Relaxed structures: Fm-3m Fe3Si(111) on P63mc CdS(10-10)

2 cells of Fe3Si(111) on 1 of CdS(10-10), with [10-1] along [1-210]; the film is strained by +4.6% and −1.6% in the plane and −1.7% along its normal. The learned potential PET-MAD placed the film on the substrate, for up to three pairs of terminations. DFT then relaxed up to 6 Å on each side of the interface, with the rest of the substrate held and the rest of the film rigid, and the same atoms of each slab alone.

The interface (12 Cd, 24 Fe, 12 S and 8 Si atoms), relaxed in r2SCAN+rVV10:
56
Lattice="4.1492 0 0 0 6.7608 0 0 0 46.08" pbc="T T F"
S 2.075 4.019 6.946
Cd 2.078 6.305 7.698
Cd 0 3.365 8.186
S 0.002 0.775 8.335
S 0 4.176 10.651
Cd 0 6.713 10.754
S 2.075 0.842 11.878
Cd 2.075 3.383 11.878
Cd 2.075 0.003 14.273
S 2.075 4.223 14.273
S 0 0.842 15.471
Cd 0 3.383 15.471
Cd 0 0.003 17.867
S 0 4.223 17.867
S 2.075 0.842 19.065
Cd 2.075 3.383 19.065
Cd 2.075 0.003 21.46
S 2.075 4.223 21.46
Cd 0 3.262 22.512
S 0 0.787 22.736
S 0 4.478 24.726
Cd 0 0.412 25.31
S 2.074 2.107 25.871
Cd 2.075 5.005 26.084
Fe 0 3.309 26.929
Fe 2.075 0.475 27.428
Fe 0 5.899 27.937
Fe 2.075 2.754 28.108
Fe 0 1.461 28.71
Fe 2.075 5.038 28.805
Si 0 3.811 29.525
Si 2.075 0.528 29.776
Fe 2.075 2.832 30.448
Fe 0 6.112 30.408
Fe 0 1.701 31.241
Fe 2.075 5.111 31.274
Fe 0 4.027 32.001
Fe 2.075 0.638 32.086
Si 2.075 2.945 32.873
Si 0 6.325 32.873
Fe 0 1.818 33.669
Fe 2.075 5.198 33.669
Fe 2.075 0.691 34.465
Fe 0 4.071 34.465
Fe 2.075 2.945 35.26
Fe 0 6.325 35.26
Si 0 1.818 36.056
Si 2.075 5.198 36.056
Fe 2.075 0.691 36.852
Fe 0 4.071 36.852
Fe 2.075 2.945 37.648
Fe 0 6.325 37.648
Fe 0 1.818 38.444
Fe 2.075 5.198 38.444
Si 2.075 0.691 39.24
Si 0 4.071 39.24

The strained slab of Fm-3m Fe3Si(111) alone (24 Fe and 8 Si atoms), relaxed in r2SCAN+rVV10:
32
Lattice="4.1492 0 0 0 6.7608 0 0 0 25.6" pbc="T T F"
Fe 2.081 0.305 6.784
Fe 0.006 3.685 6.784
Fe 2.08 2.63 7.651
Fe 0.006 6.01 7.651
Fe 0.006 1.568 8.217
Fe 2.08 4.949 8.217
Si 2.08 0.467 9.206
Si 0.006 3.847 9.206
Fe 2.08 2.76 9.998
Fe 0.006 6.14 9.998
Fe 0.006 1.692 10.769
Fe 2.08 5.072 10.769
Fe 2.08 0.62 11.573
Fe 0.006 4 11.573
Si 2.08 2.934 12.402
Si 0.006 6.314 12.402
Fe 0.006 1.807 13.198
Fe 2.08 5.188 13.198
Fe 2.08 0.68 13.994
Fe 0.006 4.061 13.994
Fe 2.08 2.934 14.79
Fe 0.006 6.314 14.79
Si 0.006 1.807 15.586
Si 2.08 5.188 15.586
Fe 2.08 0.68 16.382
Fe 0.006 4.061 16.382
Fe 2.08 2.934 17.178
Fe 0.006 6.314 17.178
Fe 0.006 1.807 17.974
Fe 2.08 5.188 17.974
Si 2.08 0.68 18.77
Si 0.006 4.061 18.77

The interface (12 Cd, 24 Fe, 12 S and 8 Si atoms), relaxed in r2SCAN+rVV10:
56
Lattice="4.1492 0 0 0 6.7608 0 0 0 46.08" pbc="T T F"
S 2.075 4.019 6.916
Cd 2.078 6.305 7.668
Cd 0 3.365 8.156
S 0.002 0.775 8.305
S 0 4.176 10.622
Cd 0 6.713 10.724
S 2.075 0.842 11.848
Cd 2.075 3.383 11.848
Cd 2.075 0.003 14.244
S 2.075 4.223 14.244
S 0 0.842 15.441
Cd 0 3.383 15.441
Cd 0 0.003 17.837
S 0 4.223 17.837
S 2.075 0.842 19.035
Cd 2.075 3.383 19.035
Cd 2.075 0.003 21.43
S 2.075 4.223 21.43
Cd 0.001 3.281 22.495
S 4.148 0.809 22.697
S 4.132 4.528 24.685
Cd 4.132 0.51 25.273
S 2.058 2.198 25.849
Cd 2.057 5.125 25.962
Fe 4.13 3.544 27.028
Fe 2.055 0.544 27.368
Fe 4.129 6.027 27.919
Fe 2.055 2.823 28.058
Si 4.13 1.571 28.798
Si 2.055 5.084 28.903
Fe 4.13 3.909 29.454
Fe 2.055 0.573 29.657
Fe 2.055 2.868 30.443
Fe 4.13 6.215 30.418
Fe 4.13 1.779 31.202
Fe 2.055 5.154 31.249
Si 2.055 0.69 32.038
Si 4.13 4.076 31.977
Fe 2.055 2.998 32.844
Fe 4.13 6.378 32.844
Fe 4.13 1.871 33.64
Fe 2.055 5.251 33.64
Fe 2.055 0.744 34.436
Fe 4.13 4.125 34.436
Si 2.055 2.998 35.232
Si 4.13 6.378 35.232
Fe 4.13 1.871 36.028
Fe 2.055 5.251 36.028
Fe 2.055 0.744 36.824
Fe 4.13 4.125 36.824
Fe 2.055 2.998 37.62
Fe 4.13 6.378 37.62
Si 4.13 1.871 38.415
Si 2.055 5.251 38.415
Fe 2.055 0.744 39.211
Fe 4.13 4.125 39.211

The strained slab of Fm-3m Fe3Si(111) alone (24 Fe and 8 Si atoms), relaxed in r2SCAN+rVV10:
32
Lattice="4.1492 0 0 0 6.7608 0 0 0 25.6" pbc="T T F"
Fe 2.053 0.443 6.878
Fe 4.128 3.823 6.878
Fe 2.053 2.741 7.636
Fe 4.128 6.122 7.636
Si 4.128 1.633 8.299
Si 2.053 5.013 8.299
Fe 2.053 0.518 9.168
Fe 4.128 3.898 9.168
Fe 2.053 2.805 10.015
Fe 4.128 6.186 10.015
Fe 4.127 1.706 10.759
Fe 2.053 5.086 10.759
Si 2.053 0.589 11.574
Si 4.127 3.969 11.574
Fe 2.053 2.852 12.402
Fe 4.128 6.232 12.402
Fe 4.128 1.725 13.198
Fe 2.053 5.106 13.198
Fe 2.053 0.598 13.994
Fe 4.128 3.979 13.994
Si 2.053 2.852 14.79
Si 4.128 6.232 14.79
Fe 4.128 1.725 15.586
Fe 2.053 5.106 15.586
Fe 2.053 0.598 16.382
Fe 4.128 3.979 16.382
Fe 2.053 2.852 17.178
Fe 4.128 6.232 17.178
Si 4.128 1.725 17.974
Si 2.053 5.106 17.974
Fe 2.053 0.598 18.77
Fe 4.128 3.979 18.77

The interface (12 Cd, 24 Fe, 12 S and 8 Si atoms), relaxed in r2SCAN+rVV10:
56
Lattice="4.1492 0 0 0 6.7608 0 0 0 48" pbc="T T F"
S 2.075 4.019 7.423
Cd 2.078 6.305 8.175
Cd 0 3.365 8.663
S 0.002 0.775 8.812
S 0 4.176 11.129
Cd 0 6.713 11.231
S 2.075 0.842 12.355
Cd 2.075 3.383 12.355
Cd 2.075 0.003 14.751
S 2.075 4.223 14.751
S 0 0.842 15.949
Cd 0 3.383 15.949
Cd 0 0.003 18.344
S 0 4.223 18.344
S 2.075 0.842 19.542
Cd 2.075 3.383 19.542
Cd 2.075 0.003 21.938
S 2.075 4.223 21.938
Cd 0.006 3.358 23.089
S 0.01 0.823 23.169
S 3.826 4.236 25.422
Cd 0.063 6.728 25.571
S 2.111 0.898 26.83
Cd 1.707 3.615 26.811
Si 0.79 1.619 28.841
Si 2.97 4.855 28.878
Fe 2.877 0.457 29.145
Fe 0.877 3.837 29.385
Fe 0.811 6.141 30.128
Fe 2.934 2.696 30.193
Fe 0.867 1.638 31.121
Fe 2.909 5.042 31.119
Si 2.927 0.555 31.748
Si 0.845 3.953 31.791
Fe 2.934 2.869 32.63
Fe 0.844 6.265 32.623
Fe 0.857 1.822 33.478
Fe 2.92 5.198 33.476
Fe 2.924 0.766 34.264
Fe 0.849 4.146 34.264
Si 2.924 3.02 35.06
Si 0.849 6.4 35.06
Fe 0.849 1.893 35.856
Fe 2.924 5.273 35.856
Fe 2.924 0.766 36.652
Fe 0.849 4.146 36.652
Fe 2.924 3.02 37.448
Fe 0.849 6.4 37.448
Si 0.849 1.893 38.244
Si 2.924 5.273 38.244
Fe 2.924 0.766 39.04
Fe 0.849 4.146 39.04
Fe 2.924 3.02 39.836
Fe 0.849 6.4 39.836
Fe 0.849 1.893 40.632
Fe 2.924 5.273 40.632

The strained slab of Fm-3m Fe3Si(111) alone (24 Fe and 8 Si atoms), relaxed in r2SCAN+rVV10:
32
Lattice="4.1492 0 0 0 6.7608 0 0 0 25.6" pbc="T T F"
Si 0.827 1.483 6.97
Si 2.901 4.863 6.97
Fe 2.901 0.395 7.435
Fe 0.827 3.775 7.435
Fe 2.901 2.669 8.291
Fe 0.827 6.049 8.291
Fe 0.827 1.574 9.256
Fe 2.901 4.955 9.256
Si 2.901 0.474 9.955
Si 0.827 3.854 9.955
Fe 2.901 2.748 10.752
Fe 0.827 6.128 10.752
Fe 0.827 1.654 11.617
Fe 2.901 5.034 11.617
Fe 2.901 0.56 12.402
Fe 0.827 3.94 12.402
Si 2.901 2.814 13.198
Si 0.827 6.194 13.198
Fe 0.827 1.687 13.994
Fe 2.901 5.067 13.994
Fe 2.901 0.56 14.79
Fe 0.827 3.94 14.79
Fe 2.901 2.814 15.586
Fe 0.827 6.194 15.586
Si 0.827 1.687 16.382
Si 2.901 5.067 16.382
Fe 2.901 0.56 17.178
Fe 0.827 3.94 17.178
Fe 2.901 2.814 17.974
Fe 0.827 6.194 17.974
Fe 0.827 1.687 18.77
Fe 2.901 5.067 18.77
